Relaxed crystal structures

Cu6Zn3As4S12 (R3), relaxed in r2SCAN+rVV10:
{"group": "R3", "cell": {"a": 13.364, "c": 9.094}, "sites": [["Cu", "9b", 0.0373, 0.5921, 0], ["Cu", "9b", 0.0528, 0.1671, 0.6774], ["Zn", "9b", 0.1065, 0.3583, 0.996], ["As", "3a", 0, 0, 0.3098], ["As", "9b", 0.1618, 0.1158, 0.9974], ["S", "9b", 0.0313, 0.5978, 0.7502], ["S", "9b", 0.045, 0.1693, 0.427], ["S", "9b", 0.1051, 0.3549, 0.7389], ["S", "9b", 0.1923, 0.1316, 0.7539]]}

Cu2ZnI4 (I-42m), relaxed in r2SCAN+rVV10:
{"group": "I-42m", "cell": {"a": 5.998, "c": 11.783}, "sites": [["Zn", "2a", 0, 0, 0], ["Cu", "4d", 0, 0.5, 0.25], ["I", "8i", 0.2572, 0.2572, 0.1233]]}

CuZnAuI4 (I-4), relaxed in r2SCAN+rVV10:
{"group": "I-4", "cell": {"a": 6.179, "c": 11.742}, "sites": [["Zn", "2a", 0, 0, 0], ["Cu", "2c", 0, 0.5, 0.25], ["Au", "2d", 0, 0.5, 0.75], ["I", "8g", 0.2416, 0.2683, 0.1176]]}

Cu2ZnBr4 (I-42m), relaxed in r2SCAN+rVV10:
{"group": "I-42m", "cell": {"a": 5.592, "c": 10.965}, "sites": [["Zn", "2a", 0, 0, 0], ["Cu", "4d", 0, 0.5, 0.25], ["Br", "8i", 0.2562, 0.2562, 0.1208]]}

TlCuZnI4 (I222), relaxed in r2SCAN:
{"group": "I222", "cell": {"a": 8.614, "b": 8.763, "c": 6.835}, "sites": [["Tl", "2a", 0, 0, 0], ["Cu", "2b", 0.5, 0, 0], ["Zn", "2d", 0, 0.5, 0], ["I", "8k", 0.162, 0.3352, 0.249]]}

Cu2ZnI4 (Cmcm), relaxed in r2SCAN+rVV10:
{"group": "Cmcm", "cell": {"a": 9.565, "b": 10.466, "c": 8.637}, "sites": [["Zn", "4c", 0, 0.1583, 0.25], ["Cu", "8e", 0.3666, 0, 0], ["I", "8g", 0.213, -0.0049, 0.25], ["I", "8f", 0, 0.282, -0.0104]]}

AgCuHgZnI6 (C2), relaxed in r2SCAN+rVV10:
{"group": "C2", "cell": {"a": 6.301, "b": 17.994, "c": 6.156, "beta": 89.66}, "sites": [["Cu", "2a", 0, 0, 0], ["Ag", "2b", 0, 0.4998, 0.5], ["Zn", "2b", 0, 0.1622, 0.5], ["Hg", "2a", 0, 0.3274, 0], ["I", "4c", 0.2404, 0.0868, 0.229], ["I", "4c", 0.2665, 0.2426, 0.7239], ["I", "4c", 0.2834, 0.4131, 0.2524]]}

AgCuHgZnBr6 (C2), relaxed in r2SCAN+rVV10:
{"group": "C2", "cell": {"a": 5.896, "b": 16.714, "c": 5.784, "beta": 89.76}, "sites": [["Cu", "2a", 0, 0, 0], ["Ag", "2b", 0, 0.4987, 0.5], ["Zn", "2b", 0, 0.1621, 0.5], ["Hg", "2a", 0, 0.3227, 0], ["Br", "4c", 0.2357, 0.0892, 0.2287], ["Br", "4c", 0.2677, 0.2413, 0.7166], ["Br", "4c", 0.2871, 0.4106, 0.2488]]}

AgCuHgZnBr6 (C2), relaxed in r2SCAN+rVV10:
{"group": "C2", "cell": {"a": 5.657, "b": 17.231, "c": 5.698, "beta": 92.67}, "sites": [["Cu", "2a", 0, 0, 0], ["Zn", "2b", 0, 0.503, 0.5], ["Ag", "2b", 0, 0.1681, 0.5], ["Hg", "2a", 0, 0.2966, 0], ["Br", "4c", 0.2727, 0.0858, 0.2264], ["Br", "4c", 0.3087, 0.2668, 0.721], ["Br", "4c", 0.2549, 0.4263, 0.2605]]}

AgCuHgZnI6 (C2), relaxed in r2SCAN+rVV10:
{"group": "C2", "cell": {"a": 6.1, "b": 18.629, "c": 6.076, "beta": 91.15}, "sites": [["Cu", "2a", 0, 0, 0], ["Zn", "2b", 0, 0.5035, 0.5], ["Ag", "2b", 0, 0.1681, 0.5], ["Hg", "2a", 0, 0.3153, 0], ["I", "4c", 0.2642, 0.0825, 0.2283], ["I", "4c", 0.2983, 0.2552, 0.7336], ["I", "4c", 0.264, 0.4225, 0.2644]]}

AgCuHgZnBr6 (C2), relaxed in r2SCAN+rVV10:
{"group": "C2", "cell": {"a": 5.736, "b": 16.423, "c": 6.016, "beta": 93.7}, "sites": [["Ag", "2a", 0, 0, 0], ["Zn", "2b", 0, 0.5164, 0.5], ["Cu", "2b", 0, 0.1837, 0.5], ["Hg", "2a", 0, 0.2962, 0], ["Br", "4c", 0.2536, 0.1054, 0.2649], ["Br", "4c", 0.2874, 0.2646, 0.7229], ["Br", "4c", 0.2304, 0.428, 0.2792]]}

Cu2HgZnBr6 (C2), relaxed in r2SCAN+rVV10:
{"group": "C2", "cell": {"a": 5.562, "b": 16.721, "c": 5.728, "beta": 92.45}, "sites": [["Cu", "2a", 0, 0, 0], ["Zn", "2b", 0, 0.5036, 0.5], ["Cu", "2b", 0, 0.1684, 0.5], ["Hg", "2a", 0, 0.2921, 0], ["Br", "4c", 0.2511, 0.0892, 0.2452], ["Br", "4c", 0.2948, 0.2537, 0.7077], ["Br", "4c", 0.2533, 0.4231, 0.2578]]}

CuHgZnBr5 (C222), relaxed in r2SCAN+rVV10:
{"group": "C222", "cell": {"a": 5.678, "b": 28.202, "c": 5.642}, "sites": [["Cu", "2a", 0, 0, 0], ["Cu", "2c", 0.5, 0, 0.5], ["Zn", "4h", 0, 0.0952, 0.5], ["Hg", "4g", 0, 0.196, 0], ["Br", "8l", 0.2552, 0.0493, 0.2434], ["Br", "8l", 0.2714, 0.1424, 0.73], ["Br", "4k", 0.25, 0.25, 0.288]]}

AgCuHgZnBr6 (C2), relaxed in r2SCANh:
{"group": "C2", "cell": {"a": 6.062, "b": 16.907, "c": 5.88, "beta": 89.49}, "sites": [["Cu", "2a", 0, 0, 0], ["Ag", "2b", 0, 0.499, 0.5], ["Zn", "2b", 0, 0.1618, 0.5], ["Hg", "2a", 0, 0.3229, 0], ["Br", "4c", 0.2277, 0.0864, 0.238], ["Br", "4c", 0.2548, 0.2412, 0.7174], ["Br", "4c", 0.276, 0.4123, 0.239]]}

AgCuHgZnBr6 (P2221), relaxed in r2SCAN+rVV10:
{"group": "P222_1", "cell": {"a": 5.801, "b": 16.754, "c": 5.855}, "sites": [["Ag", "2c", 0, 0.2429, 0.25], ["Cu", "2d", 0.5, 0.7598, 0.25], ["Hg", "2d", 0.5, 0.417, 0.25], ["Zn", "2c", 0, 0.9227, 0.25], ["Br", "2a", 0.245, 0, 0], ["Br", "2b", 0.7956, 0.5, 0], ["Br", "4e", 0.2504, 0.3299, 0.9606], ["Br", "4e", 0.2687, 0.1512, 0.5145]]}

AgCuHgZnBr6 (P2), relaxed in r2SCAN+rVV10:
{"group": "P2", "cell": {"a": 5.874, "b": 16.75, "c": 5.809, "beta": 90.02}, "sites": [["Ag", "1a", 0, 0, 0], ["Cu", "1d", 0.5, -0.0015, 0.5], ["Zn", "1b", 0, 0.163, 0.5], ["Cu", "1a", 0, 0.3285, 0], ["Ag", "1d", 0.5, 0.3259, 0.5], ["Hg", "1b", 0, 0.4997, 0.5], ["Hg", "1d", 0.5, 0.6762, 0.5], ["Zn", "1c", 0.5, 0.8351, 0], ["Br", "2e", 0.269, 0.0884, 0.2686], ["Br", "2e", 0.2309, 0.2376, 0.7697], ["Br", "2e", 0.2552, 0.4155, 0.2098], ["Br", "2e", 0.2539, 0.5866, 0.7813], ["Br", "2e", 0.2301, 0.7585, 0.2226], ["Br", "2e", 0.2667, 0.9099, 0.7322]]}

AgCuHgZnBr6 (C2), relaxed in r2SCAN+rVV10:
{"group": "C2", "cell": {"a": 13.421, "b": 12.357, "c": 6.844, "beta": 106.47}, "sites": [["Ag", "2a", 0, 0.907, 0], ["Ag", "2a", 0, 0.2839, 0], ["Hg", "2b", 0, 0.1082, 0.5], ["Hg", "2b", 0, 0.7193, 0.5], ["Cu", "4c", 0.3055, 0.0828, 0.9626], ["Zn", "4c", 0.3106, 0.9145, 0.4561], ["Br", "4c", 0.1179, 0.0896, 0.8759], ["Br", "4c", 0.3751, 0.2464, 0.1398], ["Br", "4c", 0.3761, 0.0681, 0.6699], ["Br", "4c", 0.1229, 0.9185, 0.386], ["Br", "4c", 0.3592, 0.7464, 0.6365], ["Br", "4c", 0.3604, 0.9152, 0.1472]]}

AgCuHgZnBr6 (C2), relaxed in r2SCANh:
{"group": "C2", "cell": {"a": 13.638, "b": 12.918, "c": 6.843, "beta": 108.07}, "sites": [["Ag", "2a", 0, 0.907, 0], ["Ag", "2a", 0, 0.3047, 0], ["Hg", "2b", 0, 0.1088, 0.5], ["Hg", "2b", 0, 0.7137, 0.5], ["Cu", "4c", 0.3049, 0.0807, 0.9551], ["Zn", "4c", 0.3071, 0.9149, 0.4533], ["Br", "4c", 0.1163, 0.0937, 0.8705], ["Br", "4c", 0.3784, 0.2383, 0.1399], ["Br", "4c", 0.3718, 0.0655, 0.6618], ["Br", "4c", 0.1209, 0.9158, 0.3856], ["Br", "4c", 0.3648, 0.7556, 0.6375], ["Br", "4c", 0.3532, 0.9186, 0.1423]]}
